Relaxed surfaces of CuIn2AsTe2 (Cc)

Miller indices refer to the conventional cell with roughly a = 7.5 Å, b = 13.1 Å, c = 7.5 Å, beta = 109.5°. A slab's termination, or an adsorbate's site, needn't be the most stable one. Unless it was free, the lattice is the bulk crystal's, which may come from another functional.

A (010) slab with H added as an adsorbate (4 As, 4 Cu, 1 H, 8 In and 8 Te atoms), relaxed in RPBE with the first 16 atoms held:
25
Lattice="7.7721 0 0 2.5846 7.3372 0 0 0 25.9702" pbc="T T F"
As 5.331 6.303 5.771
Te 7.608 2.86 5.952
In 0.476 0.101 6.454
Cu 5.378 4.102 6.618
In 6.233 7.14 8.127
Te 3.874 2.759 8.278
In 8.831 3.533 8.473
Te 9.055 6.444 8.555
As 7.681 2.49 10.649
Cu 7.772 0.065 10.706
Te 5.062 6.494 10.712
In 5.212 3.581 10.808
In 1.326 3.581 12.662
Cu 3.886 0.065 12.764
As 3.795 2.49 12.821
Te 8.948 6.494 12.758
In 4.886 3.577 15.026
Te 5.248 6.49 14.968
Te 7.753 2.788 15.197
In 10.217 7.217 15.234
Cu 1.672 3.842 16.872
As 8.891 6.109 17.284
Te 3.9 2.985 17.654
In 6.401 7.325 17.68
H 9.791 6.686 18.389

A (010) slab with H added as an adsorbate (4 As, 4 Cu, 1 H, 8 In and 8 Te atoms, net moment 0.9 μB), relaxed in RPBE with the first 16 atoms held:
25
Lattice="7.7721 0 0 2.5846 7.3372 0 0 0 25.9702" pbc="T T F"
As 5.331 6.303 5.771
Te 7.608 2.86 5.952
In 0.476 0.101 6.454
Cu 5.378 4.102 6.618
In 6.233 7.14 8.127
Te 3.874 2.759 8.278
In 8.831 3.533 8.473
Te 9.055 6.444 8.555
As 7.681 2.49 10.649
Cu 7.772 0.065 10.706
Te 5.062 6.494 10.712
In 5.212 3.581 10.808
In 1.326 3.581 12.662
Cu 3.886 0.065 12.764
As 3.795 2.49 12.821
Te 8.948 6.494 12.758
Te 5.184 6.455 14.94
In 4.909 3.542 15.03
Te 7.772 2.775 15.212
In 10.14 7.158 15.327
Cu 1.648 3.846 16.927
As 8.929 6.1 17.42
In 6.481 7.213 17.503
Te 3.895 2.788 17.578
H 5.42 6.701 18.797

A (010) slab with H added as an adsorbate (4 As, 4 Cu, 1 H, 8 In and 8 Te atoms, net moment 0.3 μB), relaxed in RPBE with the first 16 atoms held:
25
Lattice="7.7721 0 0 2.5846 7.3372 0 0 0 25.9702" pbc="T T F"
As 5.331 6.303 5.771
Te 7.608 2.86 5.952
In 0.476 0.101 6.454
Cu 5.378 4.102 6.618
In 6.233 7.14 8.127
Te 3.874 2.759 8.278
In 8.831 3.533 8.473
Te 9.055 6.444 8.555
As 7.681 2.49 10.649
Cu 7.772 0.065 10.706
Te 5.062 6.494 10.712
In 5.212 3.581 10.808
In 1.326 3.581 12.662
Cu 3.886 0.065 12.764
As 3.795 2.49 12.821
Te 8.948 6.494 12.758
In 4.89 3.616 14.997
Te 5.242 6.512 14.958
Te 7.716 2.73 15.164
In 10.185 7.135 15.281
Cu 1.561 3.916 16.817
H 8.239 5.241 16.776
In 3.963 0.083 17.609
Te 3.818 3.083 17.603
As 9.162 6.286 17.628

A (010) slab with H added as an adsorbate (4 As, 4 Cu, 1 H, 8 In and 8 Te atoms), relaxed in RPBE with the first 16 atoms held:
25
Lattice="7.7721 0 0 2.5846 7.3372 0 0 0 25.9702" pbc="T T F"
As 5.331 6.303 5.771
Te 7.608 2.86 5.952
In 0.476 0.101 6.454
Cu 5.378 4.102 6.618
In 6.233 7.14 8.127
Te 3.874 2.759 8.278
In 8.831 3.533 8.473
Te 9.055 6.444 8.555
As 7.681 2.49 10.649
Cu 7.772 0.065 10.706
Te 5.062 6.494 10.712
In 5.212 3.581 10.808
In 1.326 3.581 12.662
Cu 3.886 0.065 12.764
As 3.795 2.49 12.821
Te 8.948 6.494 12.758
In 5.002 3.669 14.873
Te 5.246 6.526 14.988
Te 7.749 2.748 15.193
In 10.116 7.065 15.362
Cu 9.175 4.19 16.814
Te 3.516 2.641 17.244
In 6.771 6.847 17.702
As 9.444 6.284 17.791
H 4.43 3.492 18.376

A (010) slab with H added as an adsorbate (4 As, 4 Cu, 1 H, 8 In and 8 Te atoms, net moment 1 μB), relaxed in RPBE with the first 16 atoms held:
25
Lattice="7.7721 0 0 2.5846 7.3372 0 0 0 25.9702" pbc="T T F"
As 5.331 6.303 5.771
Te 7.608 2.86 5.952
In 0.476 0.101 6.454
Cu 5.378 4.102 6.618
In 6.233 7.14 8.127
Te 3.874 2.759 8.278
In 8.831 3.533 8.473
Te 9.055 6.444 8.555
As 7.681 2.49 10.649
Cu 7.772 0.065 10.706
Te 5.062 6.494 10.712
In 5.212 3.581 10.808
In 1.326 3.581 12.662
Cu 3.886 0.065 12.764
As 3.795 2.49 12.821
Te 8.948 6.494 12.758
In 5.022 3.672 14.857
Te 5.231 6.534 14.993
Te 7.768 2.769 15.21
In 10.103 7.088 15.364
Cu 9.229 4.189 16.844
Te 3.57 2.64 17.228
As 9.401 6.315 17.79
In 6.696 6.741 17.756
H 4.466 3.51 18.356

A (010) slab with H added as an adsorbate (4 As, 4 Cu, 1 H, 8 In and 8 Te atoms, net moment 1 μB), relaxed in RPBE with the first 16 atoms held:
25
Lattice="7.7721 0 0 2.5846 7.3372 0 0 0 25.9702" pbc="T T F"
As 5.331 6.303 5.771
Te 7.608 2.86 5.952
In 0.476 0.101 6.454
Cu 5.378 4.102 6.618
In 6.233 7.14 8.127
Te 3.874 2.759 8.278
In 8.831 3.533 8.473
Te 9.055 6.444 8.555
As 7.681 2.49 10.649
Cu 7.772 0.065 10.706
Te 5.062 6.494 10.712
In 5.212 3.581 10.808
In 1.326 3.581 12.662
Cu 3.886 0.065 12.764
As 3.795 2.49 12.821
Te 8.948 6.494 12.758
In 4.987 3.614 14.924
Te 5.196 6.495 14.955
Te 7.741 2.671 15.132
In 10.083 6.983 15.391
Cu 8.755 4.33 16.746
H 2.529 3.338 17.281
Te 4.168 2.801 17.592
In 6.601 7.006 17.642
As 9.259 6.319 17.813

A (010) slab (4 As, 4 Cu, 8 In and 8 Te atoms), relaxed in RPBE with the first 16 atoms held:
24
Lattice="7.7721 0 0 2.5846 7.3372 0 0 0 25.9702" pbc="T T F"
As 5.331 6.303 5.771
Te 7.608 2.86 5.952
In 0.476 0.101 6.454
Cu 5.378 4.102 6.618
In 6.233 7.14 8.127
Te 3.874 2.759 8.278
In 8.831 3.533 8.473
Te 9.055 6.444 8.555
As 7.681 2.49 10.649
Cu 7.772 0.065 10.706
Te 5.062 6.494 10.712
In 5.212 3.581 10.808
In 1.326 3.581 12.662
Cu 3.886 0.065 12.764
As 3.795 2.49 12.821
Te 8.948 6.494 12.758
Te 5.153 6.456 14.922
In 4.948 3.541 14.993
Te 7.761 2.767 15.194
In 10.103 7.144 15.348
Cu 1.494 4.109 16.865
In 4.341 0.113 17.021
Te 3.729 2.871 17.522
As 9.195 6.311 17.706
